Relaxed structures from a DFT study of Ni at the coincidence interface of Mo(110) with O-terminated α-quartz SiO2(0001)

They can include metastable forms and reference structures, such as a clean host or a free molecule. Learned potentials proposed many of the starting structures, and made any amorphous part.

A slab (Mo101NiO72Si30, net moment 3.5 μB), relaxed in r2SCAN with the first 35 atoms held:
204
Lattice="-5.4572 7.7176 0 -11.8239 -5.1451 0 0 0 35.64" pbc="T T F"
Si -12.531 -2.792 15.338
Si -7.523 -2.19 15.453
Si -14.877 1.474 15.468
Si -10.098 1.715 15.466
Si -5.642 1.717 15.479
Si -8.305 5.784 15.452
O -11.284 -2.181 16.149
O -13.486 1.748 16.289
O -7.02 1.66 16.337
O -9.639 5.588 16.342
O -8.462 -3.113 16.423
O -1.855 1.932 16.425
O -6.837 -1.115 16.478
O -10.925 0.724 16.47
O -9.459 2.805 16.505
O -16.039 1.476 16.639
O -4.506 1.902 16.625
O -7.241 6.363 16.605
Mo -7.851 2.904 17.947
Mo -13.236 3.101 17.922
Mo -7.103 0.399 17.982
Mo -1.542 0.508 18.017
Mo -12.432 0.595 17.952
Mo -11.426 -2.147 18.101
Mo -5.852 -2.061 18.081
Mo -5.995 5.548 18.121
Mo -8.857 -2.112 18.238
Mo -9.684 0.322 18.194
Mo -16.141 3.01 18.227
Mo -5.123 3.145 18.238
Mo -2.332 3.076 18.17
Mo -10.656 3.222 18.189
Mo -8.697 5.745 18.187
Mo -15.092 0.411 18.263
Mo -4.177 0.569 18.258
O -3.881 0.288 6.492
O -6.858 4.264 6.545
O -13.819 -0.543 6.609
O -9.391 -0.78 6.69
O -11.233 -4.002 6.813
O -12.015 2.925 6.921
O -3.328 3.769 6.998
O -8.004 1.277 7.314
O -9.922 -3.286 7.415
O -9.957 5.662 7.541
O -5.909 -2.202 7.772
Si -3.972 -0.497 7.884
Si -8.97 0.09 7.99
O -8.261 2.534 7.989
Si -6.903 3.518 7.964
Si -13.98 -1.154 8.091
Si -11.823 3.934 8.133
Si -10.669 -4.45 8.261
O -5.565 2.693 8.345
O -15.463 1.847 8.55
O -13.079 -2.352 8.648
O -2.561 -0.824 8.643
O -10.203 0.739 8.817
O -4.868 0.254 9.016
O -13.183 4.336 8.968
O -8.108 -0.748 9.071
O -10.796 3.3 9.224
O -7.204 4.45 9.264
O -14.236 -0.26 9.404
O -11.475 -4.097 9.622
Si -5.309 1.692 9.577
Si -7.912 5.78 9.81
Si -7.826 -2.078 9.92
Si -15.127 0.992 9.877
Si -10.45 1.89 9.912
Si -12.441 -2.864 10.034
O -9.357 5.406 10.409
O -6.646 1.542 10.451
O -4.199 2.336 10.569
O -4.633 5.592 10.607
O -6.488 -1.939 10.802
O -11.58 -1.732 10.812
O -11.698 1.45 10.845
O -14.294 1.871 10.946
O -9.187 2.04 10.908
O -9.029 -2.298 10.965
O -1.727 1.794 11.097
O -7.074 6.386 11.058
Si -5.057 -2.096 11.481
Si -7.755 1.781 11.564
Si -3.107 2.33 11.739
Si -5.655 6.103 11.742
Si -10.324 -1.903 11.811
Si -12.939 1.745 11.807
O -4.792 -0.738 12.313
O -16.9 2.288 12.413
O -2.978 3.82 12.371
O -7.729 0.451 12.498
O -7.439 3.044 12.528
O -10.474 4.392 12.55
O -12.762 3.137 12.63
O -10.126 -0.534 12.663
O -10.538 -3.06 12.906
O -13.062 0.551 12.897
O -3.476 1.39 12.998
O -5.82 5.049 12.957
Si -13.953 -0.614 13.542
Si -8.799 -0.182 13.512
Si -4.158 0.046 13.539
Si -11.52 3.651 13.521
Si -10.945 -4.45 13.559
Si -6.673 3.888 13.648
O -8.303 -1.534 14.225
O -13.036 -1.719 14.263
O -3.034 -0.809 14.323
O -10.911 2.356 14.256
O -15.162 2.642 14.401
O -5.64 2.991 14.503
O -12.145 -4.182 14.612
O -5.335 0.403 14.608
O -14.884 0.047 14.71
O -8.981 0.841 14.737
O -7.734 4.463 14.744
O -11.863 4.623 14.757
Mo -11.514 1.795 20.227
Mo -8.725 1.766 20.245
Mo -12.398 -3.367 20.338
Mo -9.655 -3.391 20.313
Mo -13.25 -0.811 20.317
Mo -10.594 -0.78 20.33
Mo -7.819 -0.83 20.335
Mo -5.132 -0.786 20.292
Mo -14.177 1.76 20.281
Mo -6.051 1.794 20.289
Mo -3.266 1.769 20.311
Mo -9.643 4.334 20.303
Mo -12.405 4.379 20.337
Mo -6.948 4.356 20.298
Mo -4.183 4.352 20.348
Mo -5.144 6.933 20.294
Mo -2.356 -0.798 20.37
Mo -8.756 -2.072 22.545
Mo -6.012 -2.097 22.538
Mo -15.112 0.492 22.541
Mo -12.379 0.496 22.545
Mo -9.672 0.497 22.519
Mo -6.934 0.485 22.54
Mo -13.285 3.057 22.536
Mo -10.553 3.055 22.526
Mo -7.843 3.054 22.537
Mo -8.755 5.638 22.546
Mo -11.47 -2.1 22.565
Mo -4.211 0.49 22.554
Mo -1.474 0.486 22.552
Mo -5.113 3.049 22.55
Mo -16.015 3.051 22.553
Mo -2.377 3.069 22.561
Mo -6.013 5.616 22.563
Mo -12.382 -3.37 24.78
Mo -9.648 -3.379 24.778
Mo -13.298 -0.798 24.768
Mo -10.556 -0.789 24.771
Mo -7.838 -0.796 24.763
Mo -5.108 -0.799 24.776
Mo -2.386 -0.806 24.776
Mo -14.208 1.775 24.784
Mo -11.476 1.771 24.768
Mo -8.747 1.777 24.769
Mo -6.023 1.778 24.771
Mo -3.292 1.772 24.779
Mo -12.385 4.344 24.761
Mo -9.658 4.341 24.773
Mo -6.93 4.349 24.768
Mo -4.191 4.34 24.793
Mo -5.104 6.919 24.776
Mo -11.463 -2.058 26.981
Mo -8.746 -2.098 27.018
Mo -6.02 -2.08 27.013
Mo -15.112 0.486 27.01
Mo -12.391 0.488 27.016
Mo -9.662 0.485 27.024
Mo -6.929 0.484 27.017
Mo -4.202 0.498 27.021
Mo -1.483 0.459 26.985
Mo -2.351 3.041 27.042
Mo -16.05 3.079 27.04
Mo -13.295 3.057 27.016
Mo -10.569 3.065 27.019
Mo -7.836 3.054 27.021
Mo -5.108 3.064 27.014
Mo -8.742 5.633 27.028
Mo -6.011 5.632 27.02
Ni -12.385 -3.373 28.944
Mo -9.624 -3.382 29.131
Mo -13.328 -0.77 29.135
Mo -10.599 -0.836 29.103
Mo -7.834 -0.799 29.133
Mo -5.115 -0.801 29.135
Mo -2.348 -0.758 29.104
Mo -14.206 1.782 29.144
Mo -11.483 1.782 29.137
Mo -8.755 1.754 29.135
Mo -6.018 1.773 29.149
Mo -3.322 1.791 29.136
Mo -6.918 4.335 29.141
Mo -4.195 4.34 29.146
Mo -9.65 4.366 29.133
Mo -5.074 6.89 29.136
Mo -12.385 4.346 29.151
